Relaxed structures from a DFT study of these cases:
- a Ga dangling bond (backed by three N) with added Cl near the interface of SiO2 on the polar faces of GaN
- a Ga dangling bond (backed by three N) near the interface of SiO2 on the polar faces of GaN

They can include metastable forms and reference structures, such as a clean host or a free molecule. Learned potentials proposed many of the starting structures, and made any amorphous part.

A periodic cell (ClGa79H5N75O73Si33, charge +4), relaxed in r2SCAN:
266
Lattice="11.4786 0 0 -0.4415 11.4701 0 0.483 -0.349 25.1699" pbc="T T T"
N 2.306 8.888 0.424
N 8.46 7.253 0.525
N 4.602 11.159 0.6
N 9.385 4.231 0.7
N 6.256 4.937 0.736
N 3.231 5.779 0.715
N 0.118 6.524 0.709
N 5.413 8.061 0.679
N 1.898 0.506 0.845
N 1.016 3.519 0.849
N 10.715 9.608 0.828
N 7.729 10.4 0.844
N 10.323 1.23 0.897
N 7.203 1.976 0.881
N 4.114 2.77 0.945
Ga 1.878 7.108 1.247
Ga 10.258 7.781 1.245
Ga 4.073 9.393 1.202
Ga 3.726 0.93 1.335
Ga 8.024 5.483 1.266
Ga 7.201 8.598 1.319
Ga 1.034 10.136 1.308
Ga 6.769 0.164 1.371
Ga 8.987 2.479 1.418
Ga 2.767 4.045 1.431
Ga 11.126 4.789 1.354
Ga 5.003 6.259 1.367
Ga 0.57 1.753 1.483
Ga 5.886 3.239 1.502
Ga 9.462 10.937 1.485
N 1.911 7.097 3.243
N 10.264 7.827 3.248
N 4.104 9.368 3.214
N 6.766 0.176 3.337
N 3.696 0.945 3.322
N 11.161 4.777 3.323
N 8.072 5.546 3.259
N 5.001 6.308 3.312
N 7.201 8.587 3.28
N 1.037 10.122 3.28
N 0.598 1.733 3.412
N 8.966 2.489 3.377
N 5.886 3.245 3.421
N 2.784 4.032 3.37
N 9.431 10.899 3.416
Ga 1.93 0.431 3.95
Ga 3.231 5.826 3.946
Ga 0.139 6.575 3.899
Ga 8.522 7.311 3.934
Ga 5.429 8.1 3.919
Ga 2.366 8.861 3.922
Ga 10.758 9.591 3.94
Ga 4.562 11.128 3.948
Ga 10.306 1.223 4.014
Ga 7.21 1.951 4.001
Ga 4.107 2.729 3.992
Ga 1.017 3.524 3.993
Ga 9.391 4.286 3.959
Ga 6.332 5.045 3.978
Ga 7.65 10.365 3.961
N 1.919 0.447 5.91
N 7.201 1.974 5.941
N 4.11 2.754 5.944
N 1.023 3.52 5.933
N 9.39 4.297 5.915
N 6.326 5.059 5.93
N 3.248 5.83 5.902
N 0.15 6.583 5.884
N 8.523 7.33 5.904
N 5.444 8.103 5.895
N 2.372 8.878 5.895
N 10.765 9.62 5.903
N 7.652 10.379 5.918
N 4.567 11.146 5.917
N 10.309 1.228 5.964
Ga 3.678 0.958 6.539
Ga 2.784 4.056 6.539
Ga 11.162 4.793 6.517
Ga 1.922 7.098 6.52
Ga 10.285 7.852 6.525
Ga 1.043 10.146 6.542
Ga 9.422 10.894 6.532
Ga 6.776 0.191 6.563
Ga 0.612 1.73 6.561
Ga 8.96 2.509 6.551
Ga 5.888 3.275 6.561
Ga 8.074 5.562 6.594
Ga 5.007 6.33 6.575
Ga 7.202 8.608 6.564
Ga 4.135 9.37 6.564
N 6.795 0.2 8.518
N 3.682 0.974 8.494
N 0.637 1.732 8.538
N 8.956 2.506 8.488
N 5.891 3.286 8.513
N 2.771 4.08 8.483
N 11.163 4.78 8.466
N 1.942 7.11 8.487
N 10.284 7.869 8.493
N 7.212 8.616 8.533
N 4.156 9.374 8.547
N 1.061 10.166 8.527
N 9.443 10.898 8.482
N 8.07 5.555 8.568
N 5.022 6.327 8.554
Ga 0.151 6.569 8.99
Ga 10.296 1.235 9.054
Ga 4.099 2.791 9.063
Ga 1.028 3.548 9.129
Ga 2.378 8.889 9.119
Ga 10.772 9.653 9.12
Ga 4.581 11.197 9.113
Ga 1.962 0.461 9.18
Ga 7.2 1.995 9.158
Ga 9.41 4.263 9.154
Ga 3.26 5.822 9.169
Ga 8.518 7.341 9.168
Ga 5.483 8.086 9.22
Ga 7.69 10.4 9.172
Ga 6.306 5.036 9.257
N 4.039 2.845 10.946
N 0.164 6.584 10.91
N 10.312 1.251 10.964
N 7.174 2.002 11.113
N 0.987 3.548 11.128
N 9.421 4.241 11.104
N 2.404 8.911 11.146
N 10.83 9.634 11.117
N 7.756 10.417 11.114
N 4.559 11.232 11.068
N 3.238 5.851 11.152
N 8.537 7.34 11.165
N 5.497 8.102 11.245
N 1.989 0.478 11.34
N 6.271 5.025 11.283
Ga 0.556 1.732 11.513
Ga 1.894 7.107 11.501
Ga 10.329 7.843 11.463
Ga 4.209 9.447 11.533
Ga 6.822 0.209 11.747
Ga 5.776 3.179 11.746
Ga 11.155 4.862 11.656
Ga 9.519 10.964 11.718
Ga 3.823 1.13 11.759
Ga 8.964 2.451 11.754
Ga 2.772 4.048 11.81
Ga 8.089 5.512 11.777
Ga 7.281 8.677 11.906
Ga 1.063 10.138 11.864
Ga 4.968 6.328 12.005
O 4.92 2.023 13.178
O 10.727 -0.078 13.339
H 2.741 3.954 13.325
O 8.878 1.809 13.443
O 11.113 5.69 13.393
O 6.013 11.025 13.37
O 8.453 5.354 13.516
Cl 0.487 7.617 13.642
O 7.423 8.845 13.705
O 1.271 9.354 13.707
O 4.79 6.294 13.814
Si 9.695 0.727 14.341
Si 9.786 5.413 14.387
Si 6.923 10.21 14.444
Si 4.954 2.358 14.806
O 6.093 3.525 14.891
O 3.122 7.931 14.927
O 3.344 10.552 14.898
O 8.205 11.098 14.921
O 10.032 4.006 15.087
Si 2.333 9.31 15.074
Si 3.928 6.522 15.166
O 3.491 2.834 15.287
O 2.764 5.373 15.291
O 9.769 6.664 15.403
O 10.556 1.472 15.491
O 5.364 1.057 15.656
O 0.944 3.345 15.706
O 5.862 10.021 15.67
Si 2.449 3.903 15.93
Si 4.579 10.973 15.942
Si 10.869 2.977 16.017
O 7.444 5.675 16.017
Si 6.811 4.171 16.212
O 1.417 9.413 16.346
Si 8.561 6.79 16.484
O 4.769 6.638 16.566
O 8.153 8.358 16.628
O 7.893 3.119 16.765
O 10.394 9.787 16.853
O 5.628 4.316 17.312
O 4.034 10.745 17.439
O 2.634 4.02 17.502
Si 8.912 9.524 17.486
O 10.346 3.114 17.555
Si 0.358 9.516 17.561
O 7.951 10.809 17.681
Si 5.266 5.791 17.899
O 9.117 6.347 17.931
Si 8.801 3.025 18.119
O 0.421 8.112 18.364
O 0.8 10.749 18.522
O 6.602 6.284 18.714
O 8.51 1.648 18.887
Si 2.694 4.788 18.909
O 4.047 5.687 18.947
Si 4.729 -0.215 18.969
Si 7.876 0.17 18.994
O 9.286 9.073 19.003
O 6.278 0.2 19.075
O 8.357 4.218 19.134
O 1.415 5.747 19.126
Si 8.134 5.826 19.114
O 3.857 1.131 19.216
Si 0.946 7.214 19.609
O 2.742 3.587 19.966
O 3.884 10.049 19.995
Si 1.049 -0.221 20.065
O 1.536 1.301 20.323
Si 2.992 2.031 20.256
O 2.243 7.94 20.253
Si 9.31 9.994 20.346
O 7.97 10.892 20.34
O 10.534 11.048 20.443
O 8.589 6.48 20.516
O 11.224 7.021 20.697
Si 2.762 9.318 20.917
O 1.5 10.323 21.044
Si 9.755 7.275 21.311
O 9.438 8.856 21.472
O 3.864 2.125 21.623
O 5.462 0.111 22.303
O 3.213 8.96 22.455
Si 4.788 1.5 22.748
O 9.685 6.744 22.875
O 5.701 8.99 23.393
O 5.978 2.332 23.5
O 4.927 4.492 23.492
O 11.097 4.565 23.539
O 1.107 7.666 23.51
O 9.748 2.232 23.649
O 8.39 4.445 23.616
O 2.324 5.054 23.57
O 1.135 1.238 23.739
O 6.979 6.57 23.665
O 7.791 -0.21 23.816
O 4.299 6.913 23.773
Si 2.263 8.732 23.763
O 8.286 8.66 23.838
Ga 5.61 10.724 23.784
O 9.923 10.666 23.822
O 3.731 0.981 23.921
Ga 6.638 4.12 23.942
Ga 0.749 5.917 23.895
O 1.603 10.222 23.884
Si 9.805 3.781 24.036
Si 8.537 7.078 23.95
Ga 10.866 0.913 24.073
Si 3.767 5.406 24.089
Si 5.744 7.587 24.072
Si 2.307 0.297 24.249
Si 8.454 10.196 24.234
H 7.688 1.588 25.024
H 1.504 3.126 24.993
H 11.143 9.379 24.979
H 4.668 2.449 25.098

A periodic cell (ClGa79H5N75O73Si33, charge +2), relaxed in r2SCAN:
266
Lattice="11.4786 0 0 -0.4415 11.4701 0 0.483 -0.349 25.1699" pbc="T T T"
N 2.261 8.874 0.428
N 8.431 7.235 0.487
N 4.559 11.132 0.595
N 9.337 4.212 0.702
N 6.213 4.914 0.742
N 3.188 5.763 0.713
N 0.079 6.507 0.708
N 5.38 8.032 0.673
N 1.844 0.48 0.849
N 0.97 3.499 0.849
N 10.669 9.589 0.821
N 7.683 10.367 0.816
N 10.273 1.217 0.904
N 7.152 1.952 0.891
N 4.066 2.755 0.962
Ga 10.212 7.761 1.237
Ga 4.035 9.366 1.2
Ga 3.68 0.909 1.324
Ga 7.977 5.471 1.255
Ga 1.838 7.087 1.251
Ga 7.164 8.568 1.304
Ga 0.986 10.112 1.314
Ga 6.725 0.132 1.364
Ga 8.932 2.46 1.424
Ga 2.72 4.03 1.435
Ga 11.079 4.768 1.351
Ga 4.959 6.234 1.368
Ga 0.523 1.732 1.488
Ga 5.839 3.218 1.517
Ga 9.409 10.914 1.473
N 1.848 7.07 3.245
N 10.197 7.802 3.237
N 4.042 9.341 3.212
N 6.702 0.148 3.331
N 3.635 0.922 3.316
N 11.094 4.752 3.317
N 8.004 5.53 3.257
N 4.936 6.284 3.315
N 7.137 8.563 3.268
N 0.973 10.095 3.28
N 0.534 1.709 3.413
N 8.895 2.469 3.382
N 5.819 3.225 3.437
N 2.719 4.009 3.373
N 9.36 10.872 3.405
Ga 1.87 0.407 3.944
Ga 0.068 6.552 3.893
Ga 8.453 7.293 3.935
Ga 5.365 8.075 3.922
Ga 2.301 8.835 3.923
Ga 10.688 9.566 3.931
Ga 4.495 11.105 3.945
Ga 10.235 1.198 4.001
Ga 7.136 1.924 4.002
Ga 4.036 2.705 3.999
Ga 0.951 3.505 3.991
Ga 9.32 4.27 3.953
Ga 6.263 5.028 3.989
Ga 3.168 5.801 3.954
Ga 7.578 10.338 3.962
N 1.846 0.419 5.897
N 10.22 1.199 5.946
N 7.104 1.943 5.942
N 0.943 3.498 5.927
N 9.302 4.281 5.909
N 6.235 5.041 5.947
N 3.169 5.797 5.91
N 0.058 6.555 5.871
N 8.434 7.316 5.906
N 5.361 8.075 5.903
N 2.29 8.844 5.891
N 10.678 9.59 5.887
N 7.556 10.348 5.923
N 4.482 11.119 5.913
N 4.022 2.726 5.956
Ga 0.531 1.7 6.539
Ga 8.868 2.485 6.525
Ga 11.081 4.765 6.521
Ga 1.829 7.058 6.516
Ga 10.2 7.825 6.532
Ga 0.956 10.119 6.534
Ga 9.334 10.86 6.519
Ga 6.681 0.161 6.58
Ga 3.598 0.925 6.562
Ga 5.798 3.251 6.573
Ga 2.698 4.026 6.564
Ga 7.987 5.55 6.599
Ga 4.915 6.312 6.613
Ga 7.109 8.579 6.596
Ga 4.051 9.345 6.57
N 8.842 2.482 8.449
N 6.681 0.169 8.541
N 3.596 0.937 8.515
N 0.538 1.684 8.485
N 5.789 3.268 8.526
N 2.67 4.04 8.512
N 11.072 4.734 8.461
N 1.825 7.047 8.46
N 10.184 7.84 8.491
N 4.052 9.35 8.534
N 0.959 10.135 8.491
N 9.337 10.857 8.459
N 7.968 5.555 8.565
N 4.904 6.316 8.603
N 7.096 8.583 8.575
Ga 10.199 1.208 8.996
Ga 0.041 6.529 9.024
Ga 4.003 2.753 9.099
Ga 9.302 4.241 9.121
Ga 2.265 8.83 9.085
Ga 10.684 9.62 9.13
Ga 1.852 0.427 9.203
Ga 7.104 1.971 9.163
Ga 0.921 3.464 9.157
Ga 3.131 5.793 9.223
Ga 8.437 7.328 9.227
Ga 7.595 10.373 9.18
Ga 4.472 11.139 9.184
Ga 6.211 5.023 9.277
Ga 5.343 8.093 9.306
N 10.161 1.242 10.87
N 0.005 6.512 10.923
N 3.943 2.818 10.989
N 9.285 4.217 11.035
N 2.239 8.8 10.995
N 7.071 1.981 11.116
N 0.865 3.413 11.121
N 10.73 9.645 11.101
N 7.66 10.401 11.127
N 1.89 0.441 11.23
N 3.083 5.816 11.218
N 8.448 7.342 11.223
N 4.454 11.166 11.158
N 6.181 5.012 11.29
N 5.313 8.145 11.336
Ga 11.042 4.747 11.637
Ga 1.689 7.079 11.596
Ga 10.274 7.836 11.646
Ga 9.458 10.98 11.633
Ga 0.388 1.588 11.676
Ga 8.864 2.451 11.702
Ga 6.709 0.187 11.753
Ga 3.692 1.086 11.759
Ga 5.679 3.166 11.787
Ga 2.613 3.992 11.84
Ga 8.007 5.5 11.812
Ga 3.872 9.436 11.789
Ga 7.146 8.668 11.931
Ga 1.046 10.087 11.877
Ga 4.852 6.319 12.003
O 11.096 0.366 13.114
O 4.916 2.059 13.238
O 2.415 9.98 13.276
H 2.561 3.85 13.357
O 11.129 5.182 13.377
O 6.722 -0.097 13.508
O 9.101 2.033 13.451
O 8.457 5.235 13.521
Cl 0.224 8.044 13.484
O 7.358 8.955 13.711
O 4.877 6.217 13.815
Si 9.979 0.932 14.239
Si 9.847 5.284 14.341
Si 7.182 10.404 14.428
O 8.674 11.075 14.61
O 3.251 7.989 14.757
Si 5.037 2.433 14.855
O 6.199 3.587 14.902
Si 2.71 9.505 14.858
Si 4.01 6.59 15.129
O 3.886 10.538 15.127
O 9.837 6.652 15.242
O 3.566 2.931 15.311
O 2.83 5.476 15.33
O 9.947 4.057 15.361
O 10.74 1.563 15.508
O 5.501 1.244 15.836
O 1.003 3.496 15.789
O 6.385 10.378 15.843
Si 2.532 4.005 15.955
O 7.543 5.738 16.022
O 1.562 9.596 15.987
Si 10.954 3.065 16.115
Si 4.978 11.124 16.141
Si 6.917 4.23 16.223
Si 8.727 6.826 16.404
O 4.872 6.769 16.518
O 8.402 8.421 16.599
O 10.631 9.855 16.837
O 7.94 3.163 16.872
O 5.711 4.431 17.294
Si 0.671 9.579 17.356
O 2.782 4.081 17.522
Si 9.168 9.562 17.488
O 4.42 10.799 17.61
O 10.456 3.106 17.666
Si 5.396 5.927 17.843
O 8.274 10.898 17.751
O 9.279 6.368 17.858
Si 8.899 3.097 18.192
O 0.75 8.162 18.174
O 1.17 10.765 18.366
O 6.746 6.413 18.642
Si 2.887 4.871 18.907
O 4.192 5.839 18.912
O 8.657 1.738 19.006
O 9.513 9.055 18.995
Si 8.163 0.213 19.087
O 1.588 5.799 19.139
Si 8.268 5.934 19.057
Si 5.036 -0.207 19.15
O 8.467 4.325 19.173
O 6.582 0.178 19.283
O 4.181 1.151 19.388
Si 1.106 7.292 19.518
Si 1.343 -0.146 19.881
O 3.051 3.676 19.962
O 1.731 1.413 20.092
O 4.157 10.002 20.092
O 2.338 8.043 20.249
O 10.838 11.059 20.242
Si 3.199 2.107 20.265
Si 9.616 10.012 20.312
O 8.698 6.633 20.445
O 8.305 10.935 20.406
O 11.333 7.077 20.555
Si 2.929 9.373 20.948
O 1.779 10.51 20.969
Si 9.903 7.33 21.27
O 9.741 8.927 21.486
O 3.855 2.186 21.741
O 5.387 0.088 22.321
O 3.233 8.972 22.505
Si 4.788 1.488 22.822
O 9.717 6.742 22.814
O 5.73 8.969 23.392
O 4.899 4.472 23.503
O 1.093 7.651 23.49
O 9.72 2.232 23.634
O 5.995 2.273 23.59
O 8.352 4.442 23.62
O 11.064 4.559 23.552
O 2.302 5.05 23.559
O 6.978 6.576 23.634
O 1.104 1.23 23.74
O 7.763 -0.227 23.799
O 4.278 6.906 23.777
Si 2.237 8.724 23.773
O 8.334 8.652 23.763
Ga 5.582 10.7 23.776
O 9.898 10.677 23.82
Ga 0.73 5.904 23.906
Si 8.544 7.066 23.891
O 1.556 10.209 23.866
O 3.701 0.965 23.972
Si 9.767 3.775 24.041
Ga 6.597 4.059 23.957
Ga 10.833 0.918 24.088
Si 3.749 5.394 24.082
Si 5.731 7.564 24.064
Si 8.429 10.181 24.206
Si 2.268 0.279 24.255
H 7.615 1.573 25.034
H 1.463 3.099 24.994
H 11.102 9.363 24.973
H 4.635 2.446 25.118

A periodic cell (ClGa79H5N75O73Si33, charge -1, net moment 1 μB), relaxed in r2SCAN:
266
Lattice="11.4786 0 0 -0.4415 11.4701 0 0.483 -0.349 25.1699" pbc="T T T"
N 2.275 8.866 0.429
N 8.44 7.223 0.491
N 4.57 11.127 0.587
N 9.355 4.202 0.688
N 6.225 4.901 0.733
N 3.198 5.753 0.707
N 0.093 6.498 0.706
N 5.39 8.027 0.675
N 1.863 0.48 0.837
N 0.986 3.491 0.837
N 10.686 9.582 0.812
N 7.698 10.365 0.814
N 10.289 1.208 0.892
N 7.17 1.943 0.88
N 4.085 2.745 0.953
Ga 10.23 7.755 1.248
Ga 4.05 9.363 1.213
Ga 3.697 0.903 1.338
Ga 7.989 5.455 1.261
Ga 1.854 7.078 1.262
Ga 7.176 8.563 1.317
Ga 1.002 10.11 1.318
Ga 6.737 0.128 1.369
Ga 8.948 2.451 1.425
Ga 2.738 4.017 1.434
Ga 11.095 4.759 1.357
Ga 4.973 6.221 1.369
Ga 0.539 1.725 1.489
Ga 5.855 3.206 1.518
Ga 9.427 10.905 1.478
N 8.027 5.52 3.245
N 1.87 7.065 3.237
N 10.223 7.796 3.231
N 4.064 9.335 3.207
N 6.725 0.14 3.323
N 3.656 0.913 3.312
N 11.117 4.746 3.309
N 4.956 6.276 3.306
N 7.161 8.555 3.264
N 0.996 10.089 3.271
N 0.557 1.701 3.403
N 8.919 2.461 3.37
N 5.841 3.215 3.426
N 2.741 4.002 3.361
N 9.387 10.864 3.397
Ga 0.092 6.546 3.903
Ga 8.478 7.284 3.934
Ga 5.386 8.068 3.925
Ga 2.322 8.831 3.928
Ga 10.713 9.561 3.939
Ga 1.89 0.4 3.951
Ga 10.258 1.192 4.004
Ga 7.159 1.919 4.001
Ga 4.058 2.701 4
Ga 0.973 3.498 3.99
Ga 9.343 4.263 3.955
Ga 6.285 5.02 3.985
Ga 3.187 5.795 3.955
Ga 7.603 10.335 3.963
Ga 4.517 11.099 3.951
N 1.876 0.404 5.892
N 10.253 1.187 5.938
N 7.138 1.934 5.929
N 4.053 2.717 5.943
N 0.974 3.486 5.914
N 9.335 4.269 5.899
N 6.271 5.028 5.929
N 3.195 5.79 5.898
N 0.097 6.546 5.868
N 8.476 7.301 5.89
N 5.397 8.064 5.891
N 2.324 8.836 5.881
N 10.718 9.579 5.885
N 7.598 10.341 5.909
N 4.517 11.107 5.904
Ga 0.565 1.687 6.537
Ga 8.903 2.471 6.521
Ga 11.117 4.752 6.518
Ga 1.87 7.057 6.532
Ga 10.24 7.813 6.537
Ga 9.378 10.845 6.524
Ga 6.72 0.148 6.573
Ga 3.632 0.913 6.556
Ga 5.833 3.239 6.566
Ga 2.729 4.017 6.558
Ga 8.021 5.538 6.595
Ga 4.948 6.294 6.597
Ga 7.156 8.566 6.58
Ga 4.085 9.33 6.574
Ga 0.998 10.102 6.552
N 8.881 2.471 8.436
N 11.108 4.726 8.447
N 6.729 0.157 8.519
N 3.633 0.924 8.495
N 0.572 1.678 8.473
N 5.826 3.255 8.509
N 2.704 4.034 8.495
N 1.873 7.061 8.47
N 10.234 7.827 8.487
N 7.163 8.574 8.536
N 4.098 9.331 8.523
N 1.01 10.119 8.505
N 9.393 10.843 8.459
N 8.002 5.545 8.554
N 4.94 6.29 8.563
Ga 10.234 1.202 8.989
Ga 0.091 6.519 9.024
Ga 7.137 1.961 9.147
Ga 4.034 2.745 9.076
Ga 0.954 3.461 9.144
Ga 9.336 4.233 9.107
Ga 10.734 9.604 9.148
Ga 1.889 0.423 9.193
Ga 3.168 5.792 9.211
Ga 8.485 7.316 9.22
Ga 2.326 8.837 9.161
Ga 7.639 10.362 9.16
Ga 4.514 11.123 9.171
Ga 6.24 5.014 9.263
Ga 5.412 8.065 9.256
N 10.198 1.232 10.863
N 0.077 6.483 10.914
N 3.979 2.799 10.961
N 9.315 4.209 11.016
N 7.111 1.976 11.097
N 0.905 3.406 11.104
N 2.33 8.831 11.09
N 10.788 9.619 11.129
N 7.708 10.391 11.105
N 4.514 11.16 11.112
N 1.919 0.449 11.203
N 3.128 5.811 11.194
N 8.526 7.315 11.217
N 5.465 8.056 11.212
N 6.206 4.989 11.28
Ga 11.078 4.73 11.614
Ga 1.755 7.09 11.626
Ga 10.351 7.8 11.648
Ga 9.504 10.962 11.62
Ga 6.749 0.171 11.707
Ga 3.735 1.052 11.71
Ga 0.424 1.585 11.653
Ga 8.9 2.442 11.683
Ga 5.709 3.142 11.75
Ga 2.658 3.984 11.804
Ga 8.04 5.473 11.776
Ga 7.22 8.639 11.881
Ga 4.099 9.357 11.902
Ga 1.096 10.113 11.899
Ga 4.895 6.32 11.964
O 11.04 0.353 13.121
O 4.883 2.062 13.223
H 2.612 3.864 13.323
O 11.057 4.992 13.393
O 6.759 -0.026 13.48
O 9.076 2.046 13.454
O 8.379 5.201 13.518
Cl 0.284 7.75 13.503
O 1.743 10.195 13.602
O 7.384 8.984 13.67
O 4.784 6.322 13.796
Si 9.938 0.93 14.234
Si 9.771 5.223 14.319
Si 7.152 10.42 14.39
O 8.624 11.102 14.692
Si 4.965 2.426 14.826
O 3.061 8.039 14.775
O 6.119 3.591 14.901
Si 2.483 9.566 14.881
Si 3.889 6.671 15.092
O 3.741 10.555 15.051
O 9.768 6.618 15.212
O 3.502 2.938 15.311
O 2.758 5.498 15.308
O 9.846 4.068 15.432
O 10.703 1.571 15.508
O 5.417 1.226 15.806
O 0.929 3.524 15.817
O 6.274 10.339 15.766
Si 2.469 4.027 15.929
O 7.457 5.751 16.025
Si 4.867 11.093 16.049
Si 10.883 3.066 16.123
Si 6.828 4.244 16.209
O 1.569 9.584 16.217
Si 8.671 6.816 16.373
O 4.757 6.812 16.507
O 8.359 8.414 16.594
O 7.834 3.168 16.88
O 10.566 9.884 16.886
O 5.62 4.461 17.276
O 2.723 4.111 17.502
Si 0.583 9.592 17.468
Si 9.09 9.571 17.486
O 4.344 10.772 17.545
O 10.368 3.072 17.682
O 8.16 10.884 17.745
Si 5.302 5.96 17.81
O 9.204 6.361 17.843
Si 8.805 3.09 18.183
O 0.614 8.169 18.28
O 1.045 10.783 18.492
O 6.662 6.43 18.625
Si 2.823 4.867 18.9
O 4.12 5.848 18.911
O 8.537 1.732 19
Si 8.182 5.936 19.033
O 9.431 9.086 19.006
Si 4.923 -0.229 19.08
Si 8.047 0.203 19.075
O 8.379 4.325 19.165
O 1.517 5.784 19.163
O 6.466 0.163 19.267
O 4.055 1.126 19.315
Si 1.03 7.269 19.57
O 2.975 3.654 19.94
Si 1.252 -0.148 20.009
O 4.035 9.994 20.037
O 1.685 1.397 20.243
Si 3.167 2.093 20.276
O 2.272 8.01 20.289
Si 9.517 10.022 20.337
O 8.621 6.628 20.425
O 8.198 10.938 20.398
O 10.738 11.078 20.366
O 11.263 7.039 20.605
Si 2.867 9.352 20.966
O 1.69 10.458 21.051
Si 9.818 7.311 21.275
O 9.638 8.908 21.482
O 3.954 2.2 21.68
O 5.335 0.035 22.325
O 3.237 8.938 22.499
Si 4.825 1.472 22.807
O 9.661 6.717 22.805
O 5.74 8.958 23.388
O 4.899 4.461 23.502
O 11.056 4.58 23.532
O 2.312 5.057 23.546
O 1.094 7.656 23.5
O 6.04 2.234 23.574
O 9.759 2.233 23.603
O 8.346 4.412 23.614
O 6.971 6.57 23.64
O 1.106 1.205 23.716
O 7.773 -0.244 23.779
O 4.275 6.907 23.785
O 8.34 8.643 23.779
Si 2.256 8.712 23.789
Ga 5.587 10.694 23.77
O 9.901 10.668 23.802
O 3.686 1.027 23.944
Ga 0.743 5.903 23.919
Si 8.529 7.056 23.915
O 1.602 10.209 23.865
Si 9.774 3.772 24.035
Ga 6.588 4.007 23.96
Ga 10.841 0.905 24.093
Si 3.762 5.387 24.082
Si 5.729 7.56 24.075
Si 2.289 0.286 24.249
Si 8.435 10.174 24.214
H 7.62 1.565 25.024
H 1.479 3.092 24.984
H 11.118 9.352 24.965
H 4.646 2.427 25.108
